Relaxed structures: C2/c PrNbO4(22-1) on R-3m RbTmS2(0001)

1 cell of PrNbO4(22-1) on 4 of RbTmS2(0001), with [1-10] along [1-100]; the film is strained by +3.6% and +0.5% in the plane and −1.6% along its normal. The learned potential PET-MAD placed the film on the substrate, for up to three pairs of terminations. DFT then relaxed up to 6 Å on each side of the interface, with the rest of the substrate held and the rest of the film rigid, and the same atoms of each slab alone.

The interface (12 Nb, 48 O, 12 Pr, 12 Rb, 24 S and 12 Tm atoms), relaxed in r2SCAN+rVV10:
120
Lattice="-5.9726 -3.4483 0 3.9817 -6.8965 0 0 0 57.6" pbc="T T F"
Rb -0.021 -6.909 7.086
Rb -2.012 -3.461 7.086
S -1.993 -8.045 9.172
S 1.986 -8.047 9.154
S -3.984 -4.596 9.172
S -0.005 -4.599 9.154
Tm 2 -5.742 10.64
Tm 0.009 -2.294 10.64
Tm -0.021 -9.206 10.671
Tm -2.012 -5.757 10.671
S 0.009 -6.889 12.165
S 3.968 -6.902 12.166
S 1.977 -3.454 12.166
S -1.982 -3.44 12.165
Rb -1.991 -8.046 14.488
Rb -3.982 -4.598 14.488
Rb 0 -4.598 14.488
Rb -1.991 -1.149 14.488
S -1.991 -5.747 16.837
S 1.991 -5.747 16.837
S -3.982 -2.299 16.837
S 0 -2.299 16.837
Tm 0 -6.896 18.29
Tm -1.991 -3.448 18.29
Tm 1.991 -3.448 18.29
Tm 0 0 18.29
S -1.991 -8.046 19.744
S -3.982 -4.598 19.744
S 0 -4.598 19.744
S -1.991 -1.149 19.744
Rb -1.991 -5.747 22.093
Rb 1.991 -5.747 22.093
Rb -3.982 -2.299 22.093
Rb 0 -2.299 22.093
S 1.979 -3.437 24.446
S -0.025 -6.91 24.455
S 3.965 -6.898 24.457
S -2.026 -3.445 24.467
Tm -2.03 -8.063 25.933
Tm 1.978 -8.037 25.936
Tm -4.03 -4.603 25.939
Tm -0.001 -4.588 25.9
S -2.011 -5.753 27.328
S -0.032 -9.179 27.404
S 1.964 -5.741 27.358
S -0.028 -2.31 27.385
Rb -2.063 -3.579 29.45
Rb -0.038 -6.75 29.531
O -1.726 -5.323 31.851
O 1.029 -6.561 32.799
O 2.026 -3.577 32.956
O -2.052 -9.767 33.162
Nb 2.269 -5.384 33.456
Pr 0.098 -8.693 33.637
Nb -1.963 -5.419 33.572
Pr 0.317 -1.968 33.632
O -3.552 -4.32 33.962
O -0.677 -4.158 34.197
O -1.487 -7.176 34.303
O -1.823 -1.344 34.855
O 2.016 -5.216 35.292
O -4.169 -2.51 35.896
O 0.842 -2.104 35.864
O -2.268 -5.436 36.256
Nb -3.801 -4.347 36.429
Pr 0.024 -4.485 36.529
Pr -2.041 -7.903 36.608
Nb 1.864 -8.028 36.695
O 0.311 -6.94 37.007
O 3.225 -6.895 37.23
O -1.789 -2.938 37.246
O 1.942 -3.877 37.91
O -4.112 -4.232 38.242
O -1.328 -8.086 38.906
O -0.364 -5.114 38.913
O 1.542 -8.072 39.17
Nb 0.011 -6.939 39.44
Pr -2.211 -3.636 39.616
Pr -0.138 -0.155 39.555
Nb 1.623 -3.747 39.731
O 0.093 -2.611 40.009
O -3.014 -6.046 40.268
O 2.002 -5.568 40.265
O -4.21 -3.002 40.928
O -0.309 -6.806 41.26
O -1.508 -3.763 41.924
O -0.543 -0.791 41.931
O 1.362 -3.75 42.188
Nb -0.168 -2.617 42.458
Pr -2.308 -6.177 42.573
Pr 1.591 -6.21 42.633
Nb -4.529 -2.873 42.749
O -2.077 -8.634 43.027
O 0.789 -8.62 43.286
O -4.15 -4.693 43.283
O -0.407 -5.576 43.946
O -0.488 -2.484 44.278
O -2.702 -6.877 44.969
O 2.223 -6.349 44.975
O -4.828 -2.862 45.182
Nb -2.393 -8.675 45.533
Pr -2.476 -1.91 45.592
Pr -4.533 -5.321 45.683
Nb -0.682 -5.473 45.778
O -2.212 -4.393 45.977
O -0.337 -7.294 46.352
O 0.634 -4.266 46.369
O -0.572 -1.16 46.923
O -2.67 -8.476 47.371
O -3.053 -2.639 47.941
O -3.818 -5.673 47.993
O -0.911 -5.466 48.255
Pr -0.624 -8.014 48.642
Nb -2.525 -4.41 48.631
Pr 1.16 -4.367 48.608
Nb -0.827 -0.991 48.761
O 1.504 -6.973 49.092
O -0.56 -2.796 49.27
O -5.575 -3.263 49.417
O -2.728 -4.574 50.342

The strained slab of C2/c PrNbO4(22-1) alone (12 Nb, 48 O and 12 Pr atoms), relaxed in r2SCAN+rVV10:
72
Lattice="-5.9726 -3.4483 0 3.9817 -6.8965 0 0 0 32" pbc="T T F"
O -1.808 -5.3 6.785
O 1.004 -6.571 7.755
O 1.984 -3.599 7.85
O -2.072 -9.797 8.03
Nb 2.256 -5.397 8.368
Pr 0.063 -8.707 8.527
Nb -1.991 -5.431 8.492
Pr 0.297 -1.994 8.55
O -3.586 -4.338 8.9
O -0.698 -4.168 9.117
O -1.53 -7.221 9.195
O -1.843 -1.367 9.752
O 2.008 -5.228 10.205
O -4.189 -2.525 10.795
O 0.819 -2.123 10.781
O -2.289 -5.454 11.163
Nb -3.819 -4.363 11.33
Pr 0.01 -4.505 11.434
Pr -2.055 -7.921 11.513
Nb 1.849 -8.047 11.591
O 0.297 -6.958 11.908
O 3.211 -6.918 12.131
O -1.808 -2.956 12.146
O 1.928 -3.894 12.814
O -4.126 -4.25 13.146
O -1.343 -8.104 13.81
O -0.378 -5.131 13.817
O 1.527 -8.09 14.074
Nb -0.003 -6.957 14.344
Pr -2.225 -3.653 14.52
Pr -0.152 -0.172 14.459
Nb 1.609 -3.765 14.635
O 0.079 -2.629 14.913
O -3.028 -6.064 15.172
O 1.988 -5.585 15.169
O -4.224 -3.02 15.832
O -0.323 -6.824 16.164
O -1.522 -3.781 16.828
O -0.557 -0.809 16.835
O 1.348 -3.767 17.092
Nb -0.183 -2.634 17.362
Pr -2.322 -6.194 17.477
Pr 1.577 -6.227 17.537
Nb -4.543 -2.89 17.653
O -2.091 -8.651 17.931
O 0.775 -8.638 18.19
O -4.164 -4.711 18.186
O -0.421 -5.594 18.85
O -0.502 -2.501 19.182
O -2.716 -6.895 19.873
O 2.209 -6.367 19.879
O -4.842 -2.879 20.086
Nb -2.407 -8.692 20.437
Pr -2.49 -1.928 20.495
Pr -4.547 -5.338 20.587
Nb -0.696 -5.49 20.681
O -2.227 -4.41 20.881
O -0.351 -7.312 21.256
O 0.62 -4.284 21.273
O -0.586 -1.177 21.827
O -2.684 -8.493 22.274
O -3.067 -2.656 22.844
O -3.832 -5.691 22.897
O -0.925 -5.484 23.159
Pr -0.638 -8.031 23.546
Nb -2.539 -4.427 23.535
Pr 1.145 -4.385 23.512
Nb -0.841 -1.009 23.665
O 1.49 -6.991 23.996
O -0.574 -2.814 24.174
O -5.589 -3.281 24.321
O -2.742 -4.591 25.246
